Relaxed point defects in SrPm4S5 (R-3m)

Each is one defect in a periodic cell, named by the atoms that it adds and removes. Nearby atoms may have rearranged, and its site needn't be the most stable one. Unless it was free, the lattice is the bulk crystal's, which may come from another functional.

One Pm vacancy (Pm27S35Sr7), relaxed in r2SCAN:
69
Lattice="8.1575 7.0646 0 -10.1969 3.5323 0 -20.3937 4.7097 16.616" pbc="T T T"
S -2.041 1.173 1.79
S -8.156 4.715 1.79
S -4.081 4.708 1.791
S -0.003 4.71 1.79
S -6.119 8.242 1.792
S -2.035 8.24 1.79
S 2.04 8.244 1.788
Pm -8.162 2.358 3.495
Pm -4.084 2.353 3.499
Pm -10.204 5.884 3.499
Pm -6.112 5.888 3.495
Pm -2.041 5.879 3.497
Pm -8.162 9.42 3.494
Pm -4.075 9.417 3.496
S -10.197 3.532 5.068
S -6.128 3.535 5.069
S -8.173 7.048 5.054
S -12.237 7.055 5.068
S -4.072 7.07 5.068
S -0.008 7.087 5.055
S -6.096 10.59 5.055
Pm -14.278 8.244 6.626
Pm -6.138 8.233 6.61
Pm -10.197 8.268 6.609
Pm -8.137 11.76 6.609
Pm -12.21 4.7 6.666
Pm -8.182 4.699 6.67
Pm -2.043 8.274 6.666
S -18.313 5.861 8.293
S -14.274 5.887 8.304
S -10.198 5.938 8.294
S -6.119 5.887 8.306
S -12.236 9.421 8.304
S -8.158 9.421 8.3
S -4.12 9.397 8.294
Pm -14.264 3.531 9.984
Pm -16.33 7.061 9.994
Pm -12.228 7.051 9.998
Pm -8.162 7.05 9.983
Pm -14.271 10.612 9.993
Pm -10.205 10.604 9.988
S -16.315 4.711 11.548
S -14.276 8.243 11.54
S -10.194 8.24 11.548
S -16.314 11.777 11.548
S -22.436 8.233 11.562
S -18.357 8.249 11.564
S -12.228 11.777 11.562
Pm -18.347 5.901 13.103
Pm -14.312 5.929 13.129
Pm -20.407 9.421 13.105
Pm -16.258 9.439 13.127
Pm -12.248 9.362 13.126
Pm -14.268 12.938 13.106
Pm -18.351 12.954 13.11
S -24.469 7.066 14.812
S -20.395 7.064 14.809
S -16.334 7.075 14.835
S -22.433 10.574 14.837
S -18.352 10.593 14.811
S -14.256 10.606 14.838
S -20.397 14.129 14.813
Sr -20.387 4.713 16.608
Sr -26.509 8.242 16.611
Sr -22.433 8.235 16.612
Sr -18.362 8.247 16.61
Sr -24.471 11.773 16.61
Sr -20.393 11.775 16.613
Sr -16.317 11.772 16.612

One S vacancy (Pm28S34Sr7), relaxed in r2SCAN:
69
Lattice="8.1575 7.0646 0 -10.1969 3.5323 0 -20.3937 4.7097 16.616" pbc="T T T"
Sr -0.002 0 0
Sr -6.118 3.532 -0.001
Sr -2.038 3.536 0
Sr 2.038 3.529 0
Sr -4.078 7.065 0.001
Sr 0.002 7.064 0
Sr 4.079 7.065 0
S -2.04 1.184 1.796
S -8.161 4.708 1.797
S -4.082 4.712 1.796
S 0.005 4.709 1.799
S -6.117 8.244 1.793
S -2.039 8.24 1.792
S 2.04 8.243 1.802
Pm -8.175 2.361 3.508
Pm -4.069 2.361 3.509
Pm -10.198 5.886 3.527
Pm -6.137 5.89 3.509
Pm -2.037 5.876 3.506
Pm -8.149 9.411 3.508
Pm -4.071 9.431 3.508
S -10.196 3.53 5.078
S -6.124 3.535 5.07
S -12.238 7.068 5.075
S -8.157 7.069 5.079
S -4.079 7.066 5.062
S 0.001 7.056 5.067
S -6.11 10.605 5.072
Pm -12.246 4.704 6.634
Pm -8.142 4.704 6.633
Pm -14.273 8.245 6.645
Pm -6.118 8.247 6.642
Pm -2.041 8.245 6.646
Pm -10.199 8.259 6.636
Pm -16.315 4.712 6.653
S -18.356 5.887 8.307
S -14.274 5.888 8.31
S -6.12 5.886 8.306
S -12.234 9.42 8.309
S -8.157 9.417 8.309
S -4.079 9.422 8.307
Pm -20.392 7.047 9.98
Pm -16.317 7.061 9.971
Pm -12.252 7.071 9.983
Pm -8.148 7.07 9.982
Pm -14.275 10.595 9.963
Pm -10.195 10.593 9.97
Pm -6.118 10.592 9.974
S -22.434 8.237 11.537
S -18.352 8.239 11.541
S -14.27 8.239 11.546
S -10.197 8.244 11.538
S -16.323 11.766 11.544
S -12.238 11.783 11.549
S -16.315 4.709 11.554
Pm -18.357 5.898 13.11
Pm -14.257 5.884 13.107
Pm -20.392 9.421 13.089
Pm -16.325 9.413 13.107
Pm -12.219 9.414 13.108
Pm -18.362 12.94 13.108
Pm -14.284 12.96 13.108
S -24.474 7.063 14.823
S -20.399 7.066 14.817
S -16.312 7.063 14.82
S -22.429 10.598 14.819
S -18.354 10.59 14.82
S -14.276 10.596 14.814
S -20.394 14.131 14.824
